Relaxed surfaces of BaSbO3 (Fm-3m)

Miller indices refer to the conventional cell with roughly a = 8.5 Å. A slab's termination, or an adsorbate's site, needn't be the most stable one. Unless it was free, the lattice is the bulk crystal's, which may come from another functional.

A (111) slab (12 Ba, 36 O and 12 Sb atoms), relaxed in r2SCAN:
60
Lattice="6.0002 0 0 0 10.3926 0 0 0 30.4973" pbc="T T F"
Sb 0 10.162 8.003
O 1.421 0.751 8.866
O 4.579 0.751 8.866
O 3 3.431 9.031
Ba 0 3.851 9.178
Ba 3 8.349 9.407
O 0 8.75 9.412
O 1.417 6.2 9.489
O 4.583 6.2 9.489
Sb 3 1.791 9.963
Sb 0 6.962 10.528
Ba 3 5.108 11.431
O 1.38 2.825 11.516
O 4.62 2.825 11.516
Ba 0 0.082 11.598
O 1.428 7.845 11.686
O 4.572 7.845 11.686
O 3 10.123 11.747
O 0 5.336 11.791
Sb 0 3.494 12.762
Sb 3 8.603 12.915
O 0 1.74 13.774
Ba 3 1.735 13.822
O 3 6.875 13.837
O 1.416 4.198 14.007
O 4.584 4.198 14.007
Ba 0 6.924 14.102
O 1.578 9.337 14.098
O 4.422 9.337 14.098
Sb 0 0 15.249
Sb 3 5.196 15.249
O 1.578 1.056 16.399
O 4.422 1.056 16.399
Ba 0 3.469 16.396
O 1.416 6.194 16.49
O 4.584 6.194 16.49
O 3 3.518 16.66
O 0 8.653 16.723
Ba 3 8.658 16.676
Sb 3 1.789 17.582
Sb 0 6.898 17.735
O 0 5.057 18.707
O 3 0.27 18.751
O 1.428 2.547 18.811
O 4.572 2.547 18.811
Ba 0 10.311 18.9
O 1.38 7.568 18.981
O 4.62 7.568 18.981
Ba 3 5.285 19.066
Sb 0 3.431 19.969
Sb 3 8.602 20.534
O 1.417 4.193 21.009
O 4.583 4.193 21.009
O 0 1.642 21.085
Ba 3 2.044 21.091
Ba 0 6.541 21.319
O 3 6.962 21.466
O 1.421 9.642 21.631
O 4.579 9.642 21.631
Sb 0 0.231 22.494

A (111) slab (12 Ba, 36 O and 12 Sb atoms), relaxed in r2SCAN with the first 20 atoms held:
60
Lattice="6.0002 0 0 0 10.3926 0 0 0 29.3385" pbc="T T F"
Sb 0 3.464 12.799
Sb 3 8.66 12.799
Ba 3 1.732 14.024
O 0 1.825 13.958
O 1.419 4.284 13.958
O 4.581 4.284 13.958
Ba 0 6.928 14.024
O 3 7.022 13.958
O 1.581 9.48 13.958
O 4.419 9.48 13.958
Sb 0 0 15.249
Sb 3 5.196 15.249
O 1.581 0.913 16.539
O 4.419 0.913 16.539
O 3 3.371 16.539
Ba 0 3.464 16.473
O 1.419 6.109 16.539
O 4.581 6.109 16.539
O 0 8.567 16.539
Ba 3 8.66 16.473
Sb 2.613 5.059 7.876
Sb 0.389 10.255 7.875
O 4.559 0.237 8.074
O 4.443 5.434 8.075
O 0.988 1.16 9.273
Ba 5.67 3.471 9.279
O 2.536 3.649 9.271
O 2.014 6.358 9.274
Ba 3.333 8.668 9.279
O 0.465 8.845 9.271
Sb 2.746 1.751 10.231
Sb 0.257 6.949 10.228
O 0.138 5.018 11.49
O 2.862 10.216 11.49
O 1.591 2.479 11.649
O 4.646 2.654 11.568
O 4.354 7.852 11.567
O 1.409 7.676 11.65
Ba 3.015 5.189 11.754
Ba 5.986 10.385 11.755
Sb 2.912 1.727 17.756
Sb 0.087 6.923 17.756
O 1.304 2.572 18.662
O 0.187 5.124 18.716
O 1.697 7.769 18.661
O 2.813 10.322 18.717
O 4.225 2.509 18.912
O 4.775 7.705 18.912
Ba 5.813 0.105 19.132
Ba 3.187 5.301 19.133
Sb 0.318 3.6 20.227
Sb 2.681 8.796 20.227
O 1.917 4.138 21.04
O 1.083 9.336 21.04
O 5.994 1.921 21.052
O 4.9 4.547 21.073
O 3.005 7.117 21.052
O 4.1 9.742 21.073
Ba 3.425 2.029 21.485
Ba 5.573 7.226 21.486

A (311) slab (16 Ba, 48 O and 16 Sb atoms), relaxed in r2SCAN:
80
Lattice="10.3926 0 0 3.4642 11.4894 0 0 0 26.0339" pbc="T T F"
Sb 10.291 6.203 8.185
O 12.559 10.079 8.732
Ba 6.456 7.343 8.798
Ba 5.04 1.644 8.896
O 10.216 1.798 8.924
O 11.656 7.34 8.918
O 7.968 10.352 8.902
O 6.196 4.262 8.965
Sb 3.068 8.427 8.959
O 10.918 4.623 9.076
Sb 1.509 2.634 9.16
O 8.965 6.698 9.588
Ba 8.515 3.492 9.932
O 5.314 9.454 9.894
Ba 10.28 9.606 9.888
O 2.671 0.786 10.024
O 7.374 0.896 10.049
O 4.421 6.335 10.069
O 3.675 3.565 10.194
Sb 6.847 10.5 10.451
Sb 5.211 4.654 10.586
Ba 13.7 11.422 10.656
O 2.742 8.501 10.913
O 1.045 2.861 11.16
Ba 1.869 5.77 11.247
O 6.827 5.852 11.2
O 7.604 8.604 11.151
O 5.08 0.088 11.389
O 6.079 2.919 11.457
Sb 8.509 6.844 11.682
Sb 6.856 1.071 11.884
O 9.374 5.154 12.131
O 10.132 7.835 12.136
Ba 5.045 7.85 12.276
O 5.968 10.691 12.313
O 8.626 1.98 12.37
Ba 3.459 2.124 12.413
O 11.154 10.768 12.372
O 4.391 4.964 12.492
Sb 10.424 2.953 12.96
Sb 12.093 9.058 13.074
O 7.733 7.048 13.542
Ba 8.666 9.888 13.621
O 0.971 1.244 13.661
O 6.157 1.321 13.721
O 3.498 10.032 13.664
Ba 7.079 4.162 13.758
O 1.993 4.177 13.898
O 2.751 6.857 13.903
Sb 5.269 10.941 14.149
Sb 3.616 5.167 14.352
O 3.581 0.434 14.645
O 6.046 9.093 14.577
O 5.297 6.16 14.834
Ba 10.256 6.242 14.787
O 4.52 3.408 14.883
O 11.08 9.151 14.874
O 9.382 3.511 15.121
Ba 8.817 0.59 15.378
Sb 6.913 7.358 15.448
Sb 5.278 1.512 15.583
O 8.449 8.446 15.84
O 7.704 5.677 15.964
O 4.75 11.115 15.985
O 9.454 11.225 16.009
Ba 1.845 2.406 16.146
O 6.811 2.558 16.14
Ba 3.609 8.52 16.102
O 3.16 5.313 16.445
Sb 10.616 9.378 16.874
O 11.599 7.389 16.958
O 4.157 1.66 17.132
Sb 9.056 3.585 17.074
O 10.862 4.671 17.116
O 5.929 7.75 17.069
O 12.301 10.214 17.11
Ba 7.085 10.368 17.138
Ba 5.669 4.669 17.236
O 9.958 1.933 17.301
Sb 1.834 5.809 17.849

A (331) slab (24 Ba, 72 O and 24 Sb atoms), relaxed in r2SCAN with the first 42 atoms held:
120
Lattice="12.0003 0 0 3.0001 13.077 0 0 0 27.4803" pbc="T T F"
Sb 6 5.506 11.793
Sb 12 5.506 11.793
O 4.581 9.961 12.201
O 7.419 9.961 12.201
O 10.581 9.961 12.201
O 13.42 9.961 12.201
O 6 3.33 12.306
O 12 3.33 12.306
Ba 3 3.441 12.28
Ba 9 3.441 12.28
Sb 6 1.377 12.767
Sb 12 1.377 12.767
O 3 12.5 13.227
O 9 12.5 13.227
O 1.581 5.869 13.332
O 4.419 5.869 13.332
O 7.581 5.869 13.332
O 10.42 5.869 13.332
Ba 6 12.389 13.253
Ba 12 12.389 13.253
Sb 3 10.324 13.74
Sb 9 10.324 13.74
O 1.419 1.702 14.148
O 4.581 1.702 14.148
O 7.419 1.702 14.148
O 10.581 1.702 14.148
Ba 6 8.259 14.227
Ba 12 8.259 14.227
O 3 8.148 14.253
O 9 8.148 14.253
Sb 3 6.194 14.713
Sb 9 6.194 14.713
Ba 6 4.13 15.2
Ba 12 4.13 15.2
O 3 4.241 15.174
O 9 4.241 15.174
O 4.581 10.687 15.279
O 7.419 10.687 15.279
O 10.581 10.687 15.279
O 13.42 10.687 15.279
Sb 3 2.065 15.687
Sb 9 2.065 15.687
Sb 9.076 9.083 8.131
O 9.412 7.221 8.329
O 3.074 6.808 8.534
Ba 5.721 7.187 8.549
Ba 12.37 7.264 8.517
O 1.554 0.315 8.754
O 4.613 0.358 8.788
O 10.58 0.416 8.81
O 7.536 0.452 8.819
Sb 9.175 4.634 8.835
Sb 3.092 4.854 8.839
O 7.344 5.075 9.238
Ba 6.021 2.475 9.325
Ba 12.178 2.383 9.352
O 7.593 9.222 9.47
O 4.732 9.373 9.483
O 13.323 9.401 9.489
O 10.454 9.558 9.465
O 8.989 2.759 9.678
O 1.309 4.977 9.663
Sb 3.07 0.627 9.836
O 3.021 2.594 9.757
Sb 9.066 0.689 9.892
Ba 3.046 11.593 9.887
Ba 9.061 11.902 10.296
O 4.272 5.204 10.45
O 10.093 5.231 10.492
O 6.098 11.768 10.613
O 11.991 11.811 10.639
Sb 6.03 9.741 10.832
Sb 12 9.782 10.824
O 11.923 7.706 11.172
Ba 3.031 7.79 11.184
O 6.019 7.661 11.256
O 1.446 1.025 11.442
Ba 9.046 7.618 11.351
O 4.506 1.014 11.479
O 7.505 1.075 11.454
O 10.394 1.111 11.485
O 1.495 6.496 16.026
O 7.554 6.545 16.039
O 10.607 6.46 15.996
O 4.494 6.557 16.001
Ba 14.955 13.03 16.13
O 5.981 12.987 16.225
Ba 8.97 12.858 16.296
O 12.077 12.942 16.309
Sb 5.97 10.907 16.648
Sb 12.001 10.866 16.656
O 12.01 8.836 16.842
O 5.903 8.88 16.867
O 10.908 2.34 16.988
O 4.728 2.367 17.03
Ba 2.939 8.746 17.185
Sb 5.93 6.944 17.644
Sb 11.934 6.882 17.588
Ba 8.955 9.055 17.593
O 5.979 4.977 17.723
O 7.691 2.594 17.817
O 12.012 4.812 17.803
O 13.546 11.09 18.016
O 10.678 11.246 17.991
O 7.269 11.275 17.997
O 4.407 11.426 18.011
Ba 8.822 5.188 18.129
O 1.656 2.496 18.243
Ba 2.979 5.096 18.155
Sb 5.908 2.717 18.642
Sb 11.825 2.937 18.645
O 13.464 7.119 18.661
O 4.387 7.213 18.692
O 10.42 7.155 18.67
O 7.446 7.256 18.727
Ba 3.28 0.384 18.932
O 5.926 0.763 18.946
Ba 8.631 0.307 18.964
O 11.588 0.35 19.151
Sb 2.925 11.565 19.35

A (110) slab (8 Ba, 24 O and 8 Sb atoms), relaxed in r2SCAN:
40
Lattice="6.0002 0 0 0 8.4855 0 0 0 27.6388" pbc="T T F"
O 1.531 0 8.243
O 4.469 0 8.243
Ba 3 1.892 9.169
Ba 3 6.593 9.169
Sb 0 4.243 9.34
Sb 0 0 9.361
O 0 2.065 9.635
O 0 6.421 9.635
O 1.574 4.243 10.535
O 4.426 4.243 10.535
O 1.412 0 10.959
O 4.588 0 10.959
O 3 2.245 11.972
O 3 6.24 11.972
Sb 3 4.243 12.087
Sb 3 0 12.219
Ba 0 2.107 12.368
Ba 0 6.379 12.368
O 1.58 4.243 13.41
O 4.42 4.243 13.41
O 1.42 0 14.229
O 4.58 0 14.229
Ba 3 2.136 15.271
Ba 3 6.349 15.271
Sb 0 4.243 15.42
Sb 0 0 15.552
O 0 1.997 15.667
O 0 6.488 15.667
O 1.588 4.243 16.68
O 4.413 4.243 16.68
O 1.426 0 17.104
O 4.574 0 17.104
O 3 2.178 18.004
O 3 6.307 18.004
Sb 3 0 18.299
Sb 3 4.243 18.278
Ba 0 2.351 18.47
Ba 0 6.135 18.47
O 1.469 4.243 19.396
O 4.531 4.243 19.396

A (111) slab (24 Ba, 72 O and 24 Sb atoms), relaxed in r2SCAN:
120
Lattice="10.3926 0 0 0 12.0003 0 0 0 30.4973" pbc="T T F"
Sb 10.083 0.128 7.932
O 10.372 4.243 8.044
Sb 10.154 6.102 8.063
O 10.39 10.291 8.065
O 3.509 2.752 9.015
Ba 4.027 5.87 8.989
Ba 3.932 11.929 9.031
O 1.214 0.779 9.067
O 1.298 6.607 9.239
O 3.581 8.521 9.166
Ba 8.399 3.048 9.282
Ba 8.394 9.069 9.292
O 6.212 1.403 9.356
O 6.358 4.608 9.418
O 6.311 7.417 9.419
O 6.265 10.587 9.422
O 8.807 0.161 9.527
O 8.898 6.131 9.66
Sb 1.831 2.647 9.886
Sb 1.879 8.517 9.994
Sb 6.976 0.042 10.454
Sb 7.035 6.04 10.516
Ba 5.128 3.014 11.283
O 2.678 1.529 11.424
Ba 5.153 8.99 11.393
O 2.759 10.683 11.413
O 5.215 0.066 11.586
O 2.753 4.656 11.565
O 5.221 6.008 11.557
O 10.059 9.019 11.606
Ba 0.139 11.805 11.567
O 7.601 1.523 11.717
O 10.063 2.902 11.658
O 2.599 7.532 11.662
O 7.758 10.622 11.718
O 7.781 4.602 11.772
Ba 0.111 5.855 11.81
O 7.661 7.483 11.835
Sb 3.467 0.04 12.629
Sb 3.545 5.991 12.731
Sb 8.553 2.922 12.848
Sb 8.622 9.007 12.878
O 1.82 0.176 13.711
O 4.249 1.598 13.767
Ba 1.656 2.984 13.793
O 6.892 2.971 13.946
O 4.423 4.544 13.889
O 1.984 5.979 13.947
O 4.407 7.371 13.857
Ba 1.784 8.998 13.918
O 4.226 10.756 13.9
O 9.247 1.393 13.977
O 9.454 7.653 14.026
O 7.033 9.11 14.032
O 9.506 10.481 13.97
Ba 6.797 11.944 14.017
O 9.376 4.209 14.065
Ba 6.97 5.988 14.091
Sb 5.104 2.974 15.013
Sb 10.207 0.017 15.166
Sb 5.263 8.945 15.342
Sb 10.39 6.022 15.417
Ba 3.351 0.024 16.272
O 3.115 3.022 16.296
O 6.005 1.164 16.416
Ba 3.515 5.945 16.372
O 8.533 11.87 16.44
Ba 8.518 3.018 16.542
O 6.13 7.45 16.466
O 0.846 7.541 16.499
O 3.38 8.791 16.459
O 1.006 10.335 16.456
O 0.615 1.828 16.561
O 6.214 4.663 16.611
O 8.635 6.103 16.611
Ba 8.715 9.019 16.61
O 6.139 10.364 16.689
O 0.802 4.675 16.774
Sb 1.691 3.088 17.625
Sb 1.8 8.979 17.617
Sb 6.867 11.947 17.679
Sb 6.923 6.048 17.757
O 2.649 1.32 18.575
O 2.812 10.453 18.637
Ba 10.272 0.225 18.731
O 7.676 1.374 18.727
O 2.869 4.461 18.659
O 2.597 7.335 18.733
O 5.202 6.038 18.833
O 7.885 10.544 18.84
O 7.817 4.545 18.921
Ba 10.252 6.232 18.943
O 7.651 7.395 18.93
O 0.367 8.991 18.896
O 5.237 11.932 18.88
Ba 5.259 2.994 18.971
O 0.442 3.052 19.079
Ba 5.274 9.026 19.162
Sb 3.39 11.967 19.889
Sb 3.424 5.944 19.954
Sb 8.571 3.375 20.48
Sb 8.559 9.562 20.523
O 1.543 11.91 20.804
O 4.105 1.433 20.92
O 1.613 5.77 20.929
O 4.242 4.584 21.015
O 4.108 7.386 21.036
O 4.099 10.636 21.059
Ba 2.076 2.951 21.222
Ba 2.033 8.943 21.185
O 6.852 3.283 21.29
O 6.844 9.563 21.319
O 9.133 11.442 21.283
Ba 6.378 0.216 21.442
O 9.171 5.208 21.37
Ba 6.436 5.997 21.407
O 0.029 7.68 22.344
Sb 0.32 11.918 22.428
O 0.101 1.771 22.487
Sb 0.319 5.84 22.501
